Relaxed structures: I4/mmm WSi2(001) on Pmc21 AlGaN2(010) [wurtzite (10-10)]

5 cells of WSi2(001) on 3 of AlGaN2(010), with [100] along [100]; the film is strained by −1.9% and −4.7% in the plane and +1.3% along its normal. The learned potential PET-MAD placed the film on the substrate, for up to three pairs of terminations. DFT then relaxed up to 6 Å on each side of the interface, with the rest of the substrate held and the rest of the film rigid, and the same atoms of each slab alone.

The interface (24 Al, 24 Ga, 48 N, 30 Si and 15 W atoms), relaxed in r2SCAN+rVV10:
141
Lattice="3.1415 0 0 0 15.2632 0 0 0 46.08" pbc="T T F"
N 0 1.965 6.837
N 0 7.053 6.837
N 0 12.14 6.837
Ga 3.141 0.17 7.051
Ga 3.141 5.258 7.051
Ga 3.141 10.345 7.051
Al 1.572 2.531 7.6
Al 1.572 7.619 7.6
Al 1.572 12.707 7.6
N 1.571 4.422 7.706
N 1.571 9.51 7.706
N 1.571 14.598 7.706
N 1.57 1.895 9.441
N 1.57 6.983 9.441
N 1.57 12.07 9.441
Al 1.571 0.012 9.525
Al 1.571 5.1 9.525
Al 1.571 10.187 9.525
Ga 3.141 2.53 10.369
N 3.141 4.499 10.351
Ga 3.141 7.618 10.369
N 3.141 9.587 10.351
Ga 3.141 12.706 10.369
N 3.141 14.674 10.351
Ga 0 0.002 12.209
N 0 1.963 12.238
Ga 0 5.09 12.209
N 0 7.051 12.238
Ga 0 10.178 12.209
N 0 12.139 12.238
Al 1.571 2.544 13.11
N 1.571 4.433 13.147
Al 1.571 7.632 13.11
N 1.571 9.52 13.147
Al 1.571 12.72 13.11
N 1.571 14.608 13.147
Al 1.571 0 14.912
N 1.571 1.889 14.875
Al 1.571 5.088 14.912
N 1.571 6.976 14.875
Al 1.571 10.176 14.912
N 1.571 12.064 14.875
Ga 0 2.546 15.813
N 0 4.507 15.784
Ga 0 7.634 15.813
N 0 9.595 15.784
Ga 0 12.722 15.813
N 0 14.683 15.784
Ga 0 0.002 17.644
Ga 0 5.09 17.644
Ga 0 10.178 17.644
N 0 1.963 17.673
N 0 7.051 17.673
N 0 12.139 17.673
Al 1.571 2.544 18.545
Al 1.571 7.632 18.545
Al 1.571 12.72 18.545
N 1.571 4.433 18.582
N 1.571 9.52 18.582
N 1.571 14.608 18.582
Al 1.571 0 20.347
N 1.571 1.889 20.31
Al 1.571 5.088 20.347
N 1.571 6.976 20.31
Al 1.571 10.176 20.347
N 1.571 12.064 20.31
Ga 0 2.546 21.248
N 0 4.507 21.219
Ga 0 7.634 21.248
N 0 9.595 21.219
Ga 0 12.722 21.248
N 0 14.683 21.219
N 3.139 1.947 23.084
Ga 0.016 5.1 23.066
N 0.05 7.052 23.097
Ga 0.003 10.183 23.085
N 3.132 12.145 23.086
Ga 3.134 15.252 23.107
Al 1.568 2.532 23.937
N 1.585 4.423 23.997
Al 1.627 7.646 23.971
N 1.574 9.526 24.027
Al 1.56 12.712 23.96
N 1.561 14.608 24.094
N 1.556 1.894 25.686
Al 1.611 5.132 25.732
N 1.728 6.982 25.707
N 1.542 12.008 25.675
Al 1.555 10.109 25.831
Al 1.547 0.009 25.893
Ga 3.131 2.599 26.599
N 0.029 4.641 26.649
Ga 3.113 12.596 26.647
N 3.122 9.477 26.703
Ga 0.19 7.441 26.779
N 3.114 14.665 26.838
Si 3.125 5.192 28.404
Si 3.078 9.249 28.482
Si 3.091 14.842 28.663
Si 3.069 11.865 28.839
Si 3.072 2.478 28.865
W 1.238 7.213 29.524
W 1.507 4.137 30.138
W 1.511 1.022 30.178
W 1.498 10.283 30.155
W 1.51 13.372 30.19
Si 3.05 5.793 31.208
Si 3.046 8.617 31.224
Si 3.081 2.622 31.428
Si 3.075 11.796 31.437
Si 3.079 14.829 31.485
Si 1.495 4.211 32.686
Si 1.496 7.203 32.735
Si 1.493 10.204 32.699
Si 1.506 1.114 32.753
Si 1.505 13.296 32.754
W 3.074 2.626 34.067
W 3.074 5.678 34.067
W 3.074 8.731 34.067
W 3.074 11.784 34.067
W 3.074 14.836 34.067
Si 1.504 1.098 35.385
Si 1.504 4.15 35.385
Si 1.504 7.203 35.385
Si 1.504 10.256 35.385
Si 1.504 13.308 35.385
Si 3.074 2.624 36.71
Si 3.074 5.677 36.71
Si 3.074 8.729 36.71
Si 3.074 11.782 36.71
Si 3.074 14.835 36.71
W 1.503 1.099 37.959
W 1.503 4.152 37.959
W 1.503 7.204 37.959
W 1.503 10.257 37.959
W 1.503 13.31 37.959
Si 3.077 2.626 39.331
Si 3.077 5.678 39.331
Si 3.077 8.731 39.331
Si 3.077 11.784 39.331
Si 3.077 14.836 39.331

The strained slab of I4/mmm WSi2(001) alone (30 Si and 15 W atoms), relaxed in r2SCAN+rVV10:
45
Lattice="3.1415 0 0 0 15.2632 0 0 0 24" pbc="T T F"
Si 3.136 2.666 6.706
Si 3.136 5.719 6.706
Si 3.136 8.771 6.706
Si 3.136 11.824 6.706
Si 3.136 14.877 6.706
W 1.565 1.14 8.072
W 1.566 4.193 8.072
W 1.565 7.245 8.072
W 1.565 10.298 8.072
W 1.565 13.351 8.072
Si 3.136 2.666 9.343
Si 3.136 5.719 9.343
Si 3.136 8.772 9.343
Si 3.136 11.824 9.343
Si 3.136 14.877 9.343
Si 1.566 1.139 10.665
Si 1.566 4.192 10.664
Si 1.566 7.244 10.664
Si 1.566 10.297 10.664
Si 1.566 13.35 10.665
W 3.136 2.665 12.001
W 3.136 5.718 12.001
W 3.136 8.771 12.001
W 3.136 11.823 12.001
W 3.136 14.876 12.001
Si 1.567 1.137 13.319
Si 1.567 4.19 13.319
Si 1.567 7.243 13.319
Si 1.567 10.295 13.319
Si 1.567 13.348 13.319
Si 3.137 2.664 14.644
Si 3.137 5.716 14.644
Si 3.137 8.769 14.644
Si 3.137 11.822 14.644
Si 3.137 14.874 14.644
W 1.565 1.139 15.893
W 1.565 4.192 15.893
W 1.565 7.244 15.893
W 1.565 10.297 15.893
W 1.565 13.35 15.893
Si 3.139 2.665 17.265
Si 3.139 5.718 17.265
Si 3.139 8.771 17.265
Si 3.139 11.823 17.265
Si 3.139 14.876 17.265
